Relaxed structures from a DFT study of an adlayer of NiCp on Al/Ni-terminated NiAl(110)

They can include metastable forms and reference structures, such as a clean host or a free molecule. Learned potentials proposed many of the starting structures, and made any amorphous part.

A slab (Al56C5H5Ni57), relaxed in rev-vdW-DF2 with the first 56 atoms held:
123
Lattice="14.112 0 0 -4.704 11.6418 0 0 0 25" pbc="T T F"
Ni 0 0 6
Ni 7.056 0 6
Al 4.704 0.832 6
Al 11.76 0.832 6
Ni 2.352 1.663 6
Ni 9.408 1.663 6
Al 0 2.495 6
Al 7.056 2.495 6
Ni 4.704 3.326 6
Ni 11.76 3.326 6
Al 2.352 4.158 6
Al 9.408 4.158 6
Ni 0 4.989 6
Ni 7.056 4.989 6
Al -2.352 5.821 6
Al 4.704 5.821 6
Ni 2.352 6.652 6
Ni 9.408 6.652 6
Al 0 7.484 6
Al 7.056 7.484 6
Ni -2.352 8.316 6
Ni 4.704 8.316 6
Al 2.352 9.147 6
Al 9.408 9.147 6
Ni 0 9.979 6
Ni 7.056 9.979 6
Al -2.352 10.81 6
Al 4.704 10.81 6
Ni 3.528 0 8.037
Ni 10.584 0 8.037
Al 1.176 0.832 8.037
Al 8.232 0.832 8.037
Ni 5.88 1.663 8.037
Ni 12.936 1.663 8.037
Al 3.528 2.495 8.037
Al 10.584 2.495 8.037
Ni 1.176 3.326 8.037
Ni 8.232 3.326 8.037
Al -1.176 4.158 8.037
Al 5.88 4.158 8.037
Ni 3.528 4.989 8.037
Ni 10.584 4.989 8.037
Al 1.176 5.821 8.037
Al 8.232 5.821 8.037
Ni -1.176 6.652 8.037
Ni 5.88 6.652 8.037
Al 3.528 7.484 8.037
Al 10.584 7.484 8.037
Ni 1.176 8.316 8.037
Ni 8.232 8.316 8.037
Al -1.176 9.147 8.037
Al 5.88 9.147 8.037
Ni -3.528 9.979 8.037
Ni 3.528 9.979 8.037
Al 1.176 10.81 8.037
Al 8.232 10.81 8.037
Ni 0.016 0.002 10.036
Al 11.782 0.85 10.037
Ni 2.359 1.658 10.045
Ni 4.709 3.321 10.047
Ni 11.771 3.345 10.034
Ni 0 4.989 10.04
Ni 7.056 4.989 10.045
Ni 2.341 6.633 10.034
Ni 9.403 6.657 10.046
Ni -2.359 8.321 10.045
Al 2.329 9.128 10.035
Ni -0.016 9.977 10.036
Ni 7.066 0 10.06
Al 4.709 0.83 10.074
Ni 9.403 1.655 10.061
Al 0.013 2.5 10.06
Al 7.063 2.489 10.071
Al 2.354 4.149 10.069
Al 9.41 4.16 10.075
Al -2.354 5.83 10.069
Al 4.702 5.819 10.075
Al -0.013 7.478 10.059
Al 7.049 7.49 10.071
Ni 4.709 8.323 10.06
Al 9.403 9.149 10.073
Ni 7.045 9.979 10.062
Al -2.352 10.81 10.07
Al 4.704 10.81 10.135
Ni 3.521 -0.001 11.996
Ni 10.735 0.106 12.002
Ni 5.907 1.657 11.995
Ni 12.973 1.69 11.981
Ni 1.176 3.321 11.997
Ni 8.235 3.308 11.993
Ni 3.521 4.968 11.998
Ni 10.592 5.011 11.997
Ni -1.176 6.658 11.997
Ni 5.877 6.671 11.993
Ni 1.139 8.288 11.98
Ni 8.206 8.322 11.994
Ni 3.374 9.871 12
Ni -3.521 9.979 11.996
Al 1.185 0.833 12.205
Al 3.541 2.485 12.199
Al 10.604 2.533 12.178
Al -1.17 4.168 12.202
Al 5.885 4.161 12.196
Al 1.17 5.811 12.202
Al 8.227 5.818 12.196
Al 3.508 7.447 12.178
Al 10.571 7.494 12.199
Al -1.185 9.146 12.206
Al 1.139 10.805 12.184
Al 8.27 10.817 12.184
Al 8.268 0.784 12.274
Al 5.845 9.194 12.274
Ni 4.698 10.804 13.763
H 11.228 0.608 15.446
C 8.997 0.326 15.479
H 8.62 1.346 15.494
H 4.086 8.609 15.525
H 6.63 9.544 15.505
C 4.382 9.655 15.504
C 5.726 10.149 15.486
H 2.412 10.733 15.514
C 3.498 10.777 15.499
C 5.67 11.578 15.465

A slab (Al56C5H5Ni57), relaxed in rev-vdW-DF2 with the first 56 atoms held:
123
Lattice="14.112 0 0 -4.704 11.6418 0 0 0 25" pbc="T T F"
Ni 0 0 6
Ni 7.056 0 6
Al 4.704 0.832 6
Al 11.76 0.832 6
Ni 2.352 1.663 6
Ni 9.408 1.663 6
Al 0 2.495 6
Al 7.056 2.495 6
Ni 4.704 3.326 6
Ni 11.76 3.326 6
Al 2.352 4.158 6
Al 9.408 4.158 6
Ni 0 4.989 6
Ni 7.056 4.989 6
Al -2.352 5.821 6
Al 4.704 5.821 6
Ni 2.352 6.652 6
Ni 9.408 6.652 6
Al 0 7.484 6
Al 7.056 7.484 6
Ni -2.352 8.316 6
Ni 4.704 8.316 6
Al 2.352 9.147 6
Al 9.408 9.147 6
Ni 0 9.979 6
Ni 7.056 9.979 6
Al -2.352 10.81 6
Al 4.704 10.81 6
Ni 3.528 0 8.037
Ni 10.584 0 8.037
Al 1.176 0.832 8.037
Al 8.232 0.832 8.037
Ni 5.88 1.663 8.037
Ni 12.936 1.663 8.037
Al 3.528 2.495 8.037
Al 10.584 2.495 8.037
Ni 1.176 3.326 8.037
Ni 8.232 3.326 8.037
Al -1.176 4.158 8.037
Al 5.88 4.158 8.037
Ni 3.528 4.989 8.037
Ni 10.584 4.989 8.037
Al 1.176 5.821 8.037
Al 8.232 5.821 8.037
Ni -1.176 6.652 8.037
Ni 5.88 6.652 8.037
Al 3.528 7.484 8.037
Al 10.584 7.484 8.037
Ni 1.176 8.316 8.037
Ni 8.232 8.316 8.037
Al -1.176 9.147 8.037
Al 5.88 9.147 8.037
Ni -3.528 9.979 8.037
Ni 3.528 9.979 8.037
Al 1.176 10.81 8.037
Al 8.232 10.81 8.037
Ni 14.105 0.005 10.045
Al 4.681 0.813 10.037
Ni 2.336 1.661 10.036
Ni 11.776 3.329 10.036
Al 9.431 4.177 10.036
Ni 0.007 4.984 10.045
Ni 2.358 6.647 10.047
Ni 9.418 6.672 10.034
Ni -2.352 8.316 10.04
Ni 4.704 8.315 10.045
Ni -0.011 9.96 10.034
Ni 7.051 9.983 10.046
Ni 7.061 0.008 10.06
Al 11.755 0.834 10.074
Ni 9.398 1.663 10.061
Al 0 2.495 10.07
Al 7.056 2.494 10.135
Ni 4.715 3.326 10.061
Al 2.357 4.156 10.074
Ni 7.051 4.981 10.06
Al -2.339 5.827 10.059
Al 4.711 5.815 10.071
Al 0.002 7.475 10.069
Al 7.058 7.486 10.075
Al 2.35 9.145 10.075
Al 9.406 9.156 10.069
Al -2.365 10.805 10.06
Al 4.697 10.816 10.071
Ni 10.558 0.006 11.994
Ni 5.727 1.558 12.002
Ni 12.942 1.664 11.996
Ni 1.169 3.326 11.996
Ni 8.384 3.434 12
Ni 3.555 4.983 11.995
Ni 10.621 5.017 11.98
Ni -1.176 6.647 11.997
Ni 5.883 6.633 11.993
Ni 1.169 8.295 11.997
Ni 8.24 8.337 11.997
Ni -3.528 9.984 11.997
Ni 3.525 9.996 11.993
Ni -1.213 11.615 11.98
Al 1.166 0.83 12.205
Al 3.49 2.489 12.184
Al 10.621 2.501 12.184
Al -1.167 4.16 12.206
Al 1.189 5.811 12.199
Al 8.251 5.859 12.178
Al 3.533 7.487 12.196
Al 10.59 7.495 12.202
Al -1.182 9.137 12.202
Al 5.875 9.144 12.196
Al 1.156 10.773 12.179
Al 8.219 10.821 12.199
Al 8.197 0.878 12.272
Al 5.916 4.109 12.275
Ni 7.063 2.49 13.763
H 7.132 0.205 15.52
C 7.092 1.292 15.498
H 4.886 1.714 15.474
H 9.264 1.877 15.52
C 5.906 2.089 15.479
C 8.219 2.175 15.499
C 6.297 3.466 15.474
C 7.728 3.517 15.482
H 5.626 4.322 15.491
H 8.337 4.417 15.479

A slab (Al56C5H5Ni57), relaxed in rev-vdW-DF2 with the first 56 atoms held:
123
Lattice="14.112 0 0 -4.704 11.6418 0 0 0 25" pbc="T T F"
Ni 0 0 6
Ni 7.056 0 6
Al 4.704 0.832 6
Al 11.76 0.832 6
Ni 2.352 1.663 6
Ni 9.408 1.663 6
Al 0 2.495 6
Al 7.056 2.495 6
Ni 4.704 3.326 6
Ni 11.76 3.326 6
Al 2.352 4.158 6
Al 9.408 4.158 6
Ni 0 4.989 6
Ni 7.056 4.989 6
Al -2.352 5.821 6
Al 4.704 5.821 6
Ni 2.352 6.652 6
Ni 9.408 6.652 6
Al 0 7.484 6
Al 7.056 7.484 6
Ni -2.352 8.316 6
Ni 4.704 8.316 6
Al 2.352 9.147 6
Al 9.408 9.147 6
Ni 0 9.979 6
Ni 7.056 9.979 6
Al -2.352 10.81 6
Al 4.704 10.81 6
Ni 3.528 0 8.037
Ni 10.584 0 8.037
Al 1.176 0.832 8.037
Al 8.232 0.832 8.037
Ni 5.88 1.663 8.037
Ni 12.936 1.663 8.037
Al 3.528 2.495 8.037
Al 10.584 2.495 8.037
Ni 1.176 3.326 8.037
Ni 8.232 3.326 8.037
Al -1.176 4.158 8.037
Al 5.88 4.158 8.037
Ni 3.528 4.989 8.037
Ni 10.584 4.989 8.037
Al 1.176 5.821 8.037
Al 8.232 5.821 8.037
Ni -1.176 6.652 8.037
Ni 5.88 6.652 8.037
Al 3.528 7.484 8.037
Al 10.584 7.484 8.037
Ni 1.176 8.316 8.037
Ni 8.232 8.316 8.037
Al -1.176 9.147 8.037
Al 5.88 9.147 8.037
Ni -3.528 9.979 8.037
Ni 3.528 9.979 8.037
Al 1.176 10.81 8.037
Al 8.232 10.81 8.037
Ni -0.001 0 10.034
Ni 7.056 0 10.043
Ni 2.361 1.67 10.043
Ni 9.409 1.655 10.043
Ni 4.711 3.33 10.039
Ni 0.004 4.996 10.039
Ni 7.061 4.983 10.043
Ni 9.403 6.646 10.039
Ni 2.347 6.659 10.043
Ni 4.697 8.312 10.039
Ni -0.001 9.986 10.044
Ni 7.048 9.973 10.045
Al 4.718 0.841 10.054
Al 11.765 0.827 10.095
Al 0.005 2.494 10.096
Al 7.063 2.495 10.07
Ni 11.784 3.298 10.074
Al 2.365 4.171 10.054
Al 9.422 4.151 10.073
Al -2.352 5.821 10.073
Al 4.704 5.821 10.067
Al -0.014 7.491 10.074
Al 7.042 7.471 10.054
Ni -2.377 8.344 10.074
Al 2.345 9.147 10.069
Al 9.402 9.149 10.097
Al -2.357 10.814 10.095
Al 4.69 10.801 10.054
Ni 3.606 0.026 11.978
Ni 5.89 1.666 11.993
Ni 8.237 3.317 11.996
Ni 1.229 3.402 11.98
Ni 3.535 5.007 11.995
Ni 10.594 4.979 12.003
Ni 5.872 6.635 11.995
Ni -1.186 6.663 12.003
Ni 8.179 8.241 11.98
Ni 1.17 8.325 11.996
Ni 3.518 9.976 11.993
Ni 5.802 11.616 11.977
Al 1.289 0.914 12.147
Ni 12.967 1.621 12.068
Ni -3.56 10.022 12.068
Al 8.216 0.834 12.209
Al 3.567 2.526 12.198
Al 10.591 2.481 12.188
Al -1.162 4.155 12.185
Al 5.887 4.155 12.2
Al 1.172 5.85 12.204
Al 8.235 5.793 12.204
Al 3.521 7.487 12.2
Al 10.569 7.487 12.184
Al 5.841 9.117 12.197
Al -1.185 9.161 12.19
Al 8.12 10.729 12.157
Al 1.192 10.809 12.209
Ni 0.006 0.007 13.806
C 13.18 0.785 15.515
C 0.454 1.153 15.518
H 12.338 1.473 15.506
H 0.844 2.168 15.504
H 10.003 9.435 15.526
C 9.725 10.486 15.527
C 8.392 11 15.54
H -2.393 11.532 15.514
C -3.478 11.597 15.524
H 7.478 10.412 15.56

A slab (Al56C5H5Ni57), relaxed in rev-vdW-DF2 with the first 56 atoms held:
123
Lattice="14.112 0 0 -4.704 11.6418 0 0 0 25" pbc="T T F"
Ni 0 0 6
Ni 7.056 0 6
Al 4.704 0.832 6
Al 11.76 0.832 6
Ni 2.352 1.663 6
Ni 9.408 1.663 6
Al 0 2.495 6
Al 7.056 2.495 6
Ni 4.704 3.326 6
Ni 11.76 3.326 6
Al 2.352 4.158 6
Al 9.408 4.158 6
Ni 0 4.989 6
Ni 7.056 4.989 6
Al -2.352 5.821 6
Al 4.704 5.821 6
Ni 2.352 6.652 6
Ni 9.408 6.652 6
Al 0 7.484 6
Al 7.056 7.484 6
Ni -2.352 8.316 6
Ni 4.704 8.316 6
Al 2.352 9.147 6
Al 9.408 9.147 6
Ni 0 9.979 6
Ni 7.056 9.979 6
Al -2.352 10.81 6
Al 4.704 10.81 6
Ni 3.528 0 8.037
Ni 10.584 0 8.037
Al 1.176 0.832 8.037
Al 8.232 0.832 8.037
Ni 5.88 1.663 8.037
Ni 12.936 1.663 8.037
Al 3.528 2.495 8.037
Al 10.584 2.495 8.037
Ni 1.176 3.326 8.037
Ni 8.232 3.326 8.037
Al -1.176 4.158 8.037
Al 5.88 4.158 8.037
Ni 3.528 4.989 8.037
Ni 10.584 4.989 8.037
Al 1.176 5.821 8.037
Al 8.232 5.821 8.037
Ni -1.176 6.652 8.037
Ni 5.88 6.652 8.037
Al 3.528 7.484 8.037
Al 10.584 7.484 8.037
Ni 1.176 8.316 8.037
Ni 8.232 8.316 8.037
Al -1.176 9.147 8.037
Al 5.88 9.147 8.037
Ni -3.528 9.979 8.037
Ni 3.528 9.979 8.037
Al 1.176 10.81 8.037
Al 8.232 10.81 8.037
Ni 0.007 0.004 10.039
Ni 2.357 1.657 10.043
Ni 9.413 1.67 10.039
Ni 4.699 3.32 10.039
Ni 11.755 3.333 10.043
Ni -0.007 4.986 10.039
Ni 2.343 6.646 10.043
Ni 9.407 6.66 10.043
Ni -2.352 8.316 10.043
Ni 4.704 8.316 10.034
Ni 0 9.971 10.044
Ni 7.063 9.985 10.044
Al 4.718 0.825 10.073
Al 11.773 0.845 10.054
Al 0 2.495 10.067
Al 7.056 2.495 10.073
Al 2.338 4.145 10.054
Al 9.394 4.165 10.074
Ni 7.031 5.018 10.074
Al 4.698 5.823 10.097
Al 11.753 5.821 10.07
Al -0.014 7.475 10.054
Al 7.051 7.489 10.095
Al 2.356 9.143 10.094
Al 9.422 9.157 10.054
Al -2.345 10.81 10.07
Al 4.71 10.809 10.096
Ni 2.376 11.614 10.075
Ni 10.636 0.075 11.98
Ni 5.889 1.654 12.003
Ni 12.943 1.681 11.995
Ni 1.168 3.309 11.995
Ni 8.221 3.337 12.003
Ni 3.474 4.915 11.98
Ni 10.578 4.999 11.996
Ni -1.187 6.65 11.993
Ni 1.098 8.291 11.978
Ni 8.309 8.342 11.977
Ni -3.519 9.982 11.993
Ni -1.171 11.633 11.996
Ni 5.848 6.697 12.07
Al 3.415 7.402 12.15
Ni 3.558 9.938 12.067
Al 1.183 0.829 12.2
Al 8.246 0.83 12.184
Al 3.531 2.467 12.204
Al 10.58 2.523 12.204
Al -1.184 4.161 12.2
Al 5.865 4.162 12.185
Al 1.136 5.791 12.198
Al 8.224 5.836 12.188
Al 10.599 7.483 12.209
Al -1.192 9.15 12.209
Al 5.992 9.229 12.156
Al 1.183 10.797 12.189
Al 8.271 10.842 12.197
Ni 4.694 8.321 13.807
H 3.572 6.294 15.515
H 6.261 6.619 15.495
C 4.099 7.245 15.522
C 5.523 7.417 15.508
C 3.503 8.539 15.53
H 2.437 8.754 15.525
C 5.805 8.819 15.535
H 6.793 9.273 15.547
C 4.558 9.514 15.532
H 4.427 10.593 15.533

A slab (Al56C10H10Ni58), relaxed in rev-vdW-DF2 with the first 56 atoms held:
134
Lattice="14.112 0 0 -4.704 11.6418 0 0 0 25" pbc="T T F"
Ni 0 0 6
Ni 7.056 0 6
Al 4.704 0.832 6
Al 11.76 0.832 6
Ni 2.352 1.663 6
Ni 9.408 1.663 6
Al 0 2.495 6
Al 7.056 2.495 6
Ni 4.704 3.326 6
Ni 11.76 3.326 6
Al 2.352 4.158 6
Al 9.408 4.158 6
Ni 0 4.989 6
Ni 7.056 4.989 6
Al -2.352 5.821 6
Al 4.704 5.821 6
Ni 2.352 6.652 6
Ni 9.408 6.652 6
Al 0 7.484 6
Al 7.056 7.484 6
Ni -2.352 8.316 6
Ni 4.704 8.316 6
Al 2.352 9.147 6
Al 9.408 9.147 6
Ni 0 9.979 6
Ni 7.056 9.979 6
Al -2.352 10.81 6
Al 4.704 10.81 6
Ni 3.528 0 8.037
Ni 10.584 0 8.037
Al 1.176 0.832 8.037
Al 8.232 0.832 8.037
Ni 5.88 1.663 8.037
Ni 12.936 1.663 8.037
Al 3.528 2.495 8.037
Al 10.584 2.495 8.037
Ni 1.176 3.326 8.037
Ni 8.232 3.326 8.037
Al -1.176 4.158 8.037
Al 5.88 4.158 8.037
Ni 3.528 4.989 8.037
Ni 10.584 4.989 8.037
Al 1.176 5.821 8.037
Al 8.232 5.821 8.037
Ni -1.176 6.652 8.037
Ni 5.88 6.652 8.037
Al 3.528 7.484 8.037
Al 10.584 7.484 8.037
Ni 1.176 8.316 8.037
Ni 8.232 8.316 8.037
Al -1.176 9.147 8.037
Al 5.88 9.147 8.037
Ni -3.528 9.979 8.037
Ni 3.528 9.979 8.037
Al 1.176 10.81 8.037
Al 8.232 10.81 8.037
Ni 0 0 10.049
Al 4.692 0.808 10.04
Ni 2.344 1.652 10.041
Ni 11.778 3.328 10.032
Al 9.43 4.182 10.029
Ni -0.004 4.965 10.034
Al -2.352 5.821 10.045
Ni 9.412 6.676 10.034
Al -0.022 7.46 10.029
Ni -2.371 8.313 10.032
Ni 7.064 9.99 10.042
Al 4.715 10.833 10.041
Ni 7.056 0 10.088
Al 11.765 0.84 10.062
Ni 9.4 1.678 10.063
Al 0.003 2.485 10.066
Al 7.055 2.491 10.14
Ni 4.713 3.323 10.059
Al 2.352 4.149 10.069
Ni 7.048 4.988 10.058
Al 4.704 5.821 10.066
Ni 2.361 6.654 10.059
Al 7.056 7.492 10.069
Ni 4.695 8.319 10.059
Al 2.353 9.15 10.139
Al 9.405 9.157 10.066
Ni 0.008 9.964 10.063
Al -2.357 10.801 10.062
Ni 10.587 0.039 11.985
Ni 5.738 1.516 12.018
Ni 12.945 1.659 11.997
Ni 1.166 3.3 11.997
Ni 8.397 3.453 11.996
Ni 3.542 4.991 11.981
Ni 10.62 5.022 11.977
Ni -1.211 6.619 11.976
Ni 5.867 6.65 11.982
Ni 1.013 8.189 11.995
Ni 8.242 8.34 11.998
Ni -3.536 9.982 11.997
Ni 3.667 10.122 12.021
Ni -1.179 11.601 11.985
Al 1.183 0.816 12.207
Al 3.503 2.485 12.183
Al 10.63 2.514 12.188
Al -1.172 4.149 12.208
Al 5.899 4.123 12.233
Al 1.166 5.769 12.169
Al 8.242 5.871 12.172
Al 3.51 7.518 12.233
Al 10.581 7.492 12.208
Al -1.222 9.127 12.187
Al 5.905 9.156 12.184
Al 8.225 10.824 12.207
Al 8.2 0.932 12.306
Al 1.208 10.707 12.31
Ni 7.024 2.588 13.762
Ni 2.382 9.047 13.768
H 6.513 5.046 15.229
H 3.051 6.597 15.188
C 6.744 3.988 15.337
H 0.5 7.498 15.303
C 2.744 7.633 15.314
H 4.71 3.033 15.433
C 8.052 3.418 15.415
H 8.991 3.962 15.356
C 1.397 8.107 15.387
C 5.792 2.926 15.452
H 4.702 8.73 15.46
C 3.615 8.758 15.467
C 6.51 1.703 15.603
C 7.91 2.006 15.585
C 1.435 9.52 15.593
C 2.809 9.921 15.64
H 6.061 0.721 15.717
H 8.731 1.302 15.699
H 0.566 10.164 15.713
H 3.182 10.927 15.792

A slab (Al56C10H10Ni58), relaxed in rev-vdW-DF2 with the first 56 atoms held:
134
Lattice="14.112 0 0 -4.704 11.6418 0 0 0 25" pbc="T T F"
Ni 0 0 6
Ni 7.056 0 6
Al 4.704 0.832 6
Al 11.76 0.832 6
Ni 2.352 1.663 6
Ni 9.408 1.663 6
Al 0 2.495 6
Al 7.056 2.495 6
Ni 4.704 3.326 6
Ni 11.76 3.326 6
Al 2.352 4.158 6
Al 9.408 4.158 6
Ni 0 4.989 6
Ni 7.056 4.989 6
Al -2.352 5.821 6
Al 4.704 5.821 6
Ni 2.352 6.652 6
Ni 9.408 6.652 6
Al 0 7.484 6
Al 7.056 7.484 6
Ni -2.352 8.316 6
Ni 4.704 8.316 6
Al 2.352 9.147 6
Al 9.408 9.147 6
Ni 0 9.979 6
Ni 7.056 9.979 6
Al -2.352 10.81 6
Al 4.704 10.81 6
Ni 3.528 0 8.037
Ni 10.584 0 8.037
Al 1.176 0.832 8.037
Al 8.232 0.832 8.037
Ni 5.88 1.663 8.037
Ni 12.936 1.663 8.037
Al 3.528 2.495 8.037
Al 10.584 2.495 8.037
Ni 1.176 3.326 8.037
Ni 8.232 3.326 8.037
Al -1.176 4.158 8.037
Al 5.88 4.158 8.037
Ni 3.528 4.989 8.037
Ni 10.584 4.989 8.037
Al 1.176 5.821 8.037
Al 8.232 5.821 8.037
Ni -1.176 6.652 8.037
Ni 5.88 6.652 8.037
Al 3.528 7.484 8.037
Al 10.584 7.484 8.037
Ni 1.176 8.316 8.037
Ni 8.232 8.316 8.037
Al -1.176 9.147 8.037
Al 5.88 9.147 8.037
Ni -3.528 9.979 8.037
Ni 3.528 9.979 8.037
Al 1.176 10.81 8.037
Al 8.232 10.81 8.037
Al 4.73 0.847 10.04
Al 11.786 0.848 10.039
Ni 4.72 3.34 10.037
Ni 11.776 3.34 10.037
Ni 0 4.99 10.045
Ni 7.056 4.99 10.045
Ni 2.336 6.639 10.037
Ni 9.392 6.638 10.037
Al 2.325 9.131 10.038
Al 9.381 9.131 10.038
Ni 0.027 0.004 10.053
Ni 7.083 0.004 10.053
Ni 2.354 1.652 10.063
Ni 9.41 1.652 10.063
Al 0.018 2.496 10.059
Al 7.074 2.496 10.059
Al 2.357 4.152 10.071
Al 9.413 4.152 10.071
Al 4.7 5.826 10.071
Al 11.756 5.827 10.071
Al -0.018 7.483 10.059
Al 7.038 7.483 10.059
Ni -2.354 8.326 10.062
Ni 4.702 8.326 10.062
Ni -0.027 9.975 10.054
Ni 7.029 9.975 10.053
Al -2.352 10.81 10.123
Al 4.704 10.81 10.123
Ni 3.659 0.099 11.997
Ni 10.715 0.099 11.996
Ni 5.942 1.679 11.981
Ni 12.998 1.679 11.981
Ni 1.181 3.304 11.995
Ni 8.237 3.304 11.995
Ni 3.528 4.989 12
Ni 10.584 4.989 12
Ni -1.181 6.676 11.995
Ni 5.875 6.676 11.995
Ni 1.115 8.299 11.981
Ni 8.17 8.299 11.98
Ni -3.659 9.877 11.994
Ni 3.397 9.877 11.995
Al 3.562 2.522 12.18
Al 10.618 2.522 12.179
Al -1.165 4.169 12.201
Al 5.891 4.169 12.201
Al 1.165 5.81 12.201
Al 8.221 5.81 12.201
Al 3.495 7.457 12.179
Al 10.551 7.457 12.179
Al 1.177 10.81 12.163
Al 8.233 10.81 12.162
Al 1.22 0.787 12.284
Al 8.277 0.787 12.284
Al -1.22 9.192 12.283
Al 5.836 9.192 12.284
Ni -2.36 10.808 13.785
Ni 4.699 10.81 13.785
H 11.478 0.227 15.465
C 2.102 0.353 15.515
H 4.348 0.351 15.469
C 9.239 0.362 15.519
H 1.863 1.414 15.535
H 9.061 1.435 15.54
H -3.24 8.691 15.526
H 3.699 8.744 15.523
H 6.373 9.182 15.5
H -0.597 9.29 15.507
C -2.811 9.69 15.518
C 4.187 9.716 15.517
C 5.599 9.947 15.493
C -1.415 10.007 15.498
C -3.542 10.916 15.531
C 3.53 10.983 15.535
C -1.288 11.432 15.491
C 5.812 11.362 15.489
H 9.487 11.015 15.552
H 2.455 11.147 15.562

A slab (Al56C10H10Ni58), relaxed in rev-vdW-DF2 with the first 56 atoms held:
134
Lattice="14.112 0 0 -4.704 11.6418 0 0 0 25" pbc="T T F"
Ni 0 0 6
Ni 7.056 0 6
Al 4.704 0.832 6
Al 11.76 0.832 6
Ni 2.352 1.663 6
Ni 9.408 1.663 6
Al 0 2.495 6
Al 7.056 2.495 6
Ni 4.704 3.326 6
Ni 11.76 3.326 6
Al 2.352 4.158 6
Al 9.408 4.158 6
Ni 0 4.989 6
Ni 7.056 4.989 6
Al -2.352 5.821 6
Al 4.704 5.821 6
Ni 2.352 6.652 6
Ni 9.408 6.652 6
Al 0 7.484 6
Al 7.056 7.484 6
Ni -2.352 8.316 6
Ni 4.704 8.316 6
Al 2.352 9.147 6
Al 9.408 9.147 6
Ni 0 9.979 6
Ni 7.056 9.979 6
Al -2.352 10.81 6
Al 4.704 10.81 6
Ni 3.528 0 8.037
Ni 10.584 0 8.037
Al 1.176 0.832 8.037
Al 8.232 0.832 8.037
Ni 5.88 1.663 8.037
Ni 12.936 1.663 8.037
Al 3.528 2.495 8.037
Al 10.584 2.495 8.037
Ni 1.176 3.326 8.037
Ni 8.232 3.326 8.037
Al -1.176 4.158 8.037
Al 5.88 4.158 8.037
Ni 3.528 4.989 8.037
Ni 10.584 4.989 8.037
Al 1.176 5.821 8.037
Al 8.232 5.821 8.037
Ni -1.176 6.652 8.037
Ni 5.88 6.652 8.037
Al 3.528 7.484 8.037
Al 10.584 7.484 8.037
Ni 1.176 8.316 8.037
Ni 8.232 8.316 8.037
Al -1.176 9.147 8.037
Al 5.88 9.147 8.037
Ni -3.528 9.979 8.037
Ni 3.528 9.979 8.037
Al 1.176 10.81 8.037
Al 8.232 10.81 8.037
Ni 9.428 1.664 10.032
Al 7.08 2.519 10.026
Ni 11.757 3.302 10.034
Al 9.408 4.157 10.044
Ni 7.06 5.013 10.034
Al 11.737 5.796 10.026
Ni 9.389 6.651 10.032
Ni 4.711 8.326 10.042
Al 2.362 9.169 10.044
Ni 7.056 9.978 10.049
Al -2.362 10.787 10.043
Ni 9.401 11.63 10.041
Ni 7.05 0.014 10.061
Al 4.704 0.828 10.14
Al 11.764 0.821 10.066
Ni 2.362 1.66 10.061
Al 0.001 2.486 10.069
Ni 4.697 3.324 10.057
Al 2.353 4.157 10.066
Ni 0.008 4.99 10.057
Al 4.704 5.829 10.069
Ni 2.343 6.655 10.061
Al 0.001 7.487 10.139
Al 7.052 7.494 10.066
Ni -2.344 8.301 10.062
Al 9.403 9.138 10.063
Ni 0 9.978 10.09
Al 4.709 10.818 10.063
Ni 12.926 1.638 11.998
Ni 6.05 1.79 11.99
Ni 1.19 3.328 11.982
Ni 8.269 3.358 11.975
Ni 3.516 4.985 11.982
Ni 10.549 4.956 11.975
Ni -1.343 6.525 11.99
Ni 5.891 6.675 11.998
Ni 8.224 8.319 11.998
Ni 1.312 8.454 12.025
Ni -3.53 9.938 11.986
Ni 3.531 10.016 11.986
Ni -1.313 11.498 12.023
Ni 5.89 11.637 11.998
Al 1.15 0.82 12.184
Al 8.279 0.849 12.187
Al 3.548 2.458 12.235
Al 10.588 2.486 12.209
Al -1.185 4.108 12.169
Al 5.89 4.206 12.171
Al 8.229 5.828 12.208
Al 1.159 5.854 12.232
Al 3.555 7.493 12.184
Al 10.539 7.464 12.188
Al 5.874 9.16 12.207
Al 8.239 10.795 12.207
Al -1.145 9.043 12.311
Al 1.148 10.909 12.305
Ni 4.695 0.934 13.762
Ni 0.015 7.367 13.768
H -0.445 4.904 15.23
H 2.642 2.232 15.345
H 5.093 3.382 15.264
C -0.205 5.959 15.346
H 2.045 5.967 15.298
C 3.595 1.711 15.4
C 4.891 2.318 15.363
C 1.111 6.52 15.374
C 3.774 0.301 15.546
C 5.867 1.286 15.488
H 6.946 1.426 15.494
H -2.226 6.917 15.527
C -1.144 7.021 15.506
C 5.18 0.037 15.607
C 0.983 7.932 15.553
C -0.412 8.241 15.641
H 1.81 8.635 15.617
H -1.734 11.213 15.603
H 0.946 10.711 15.743
H -0.845 9.221 15.808
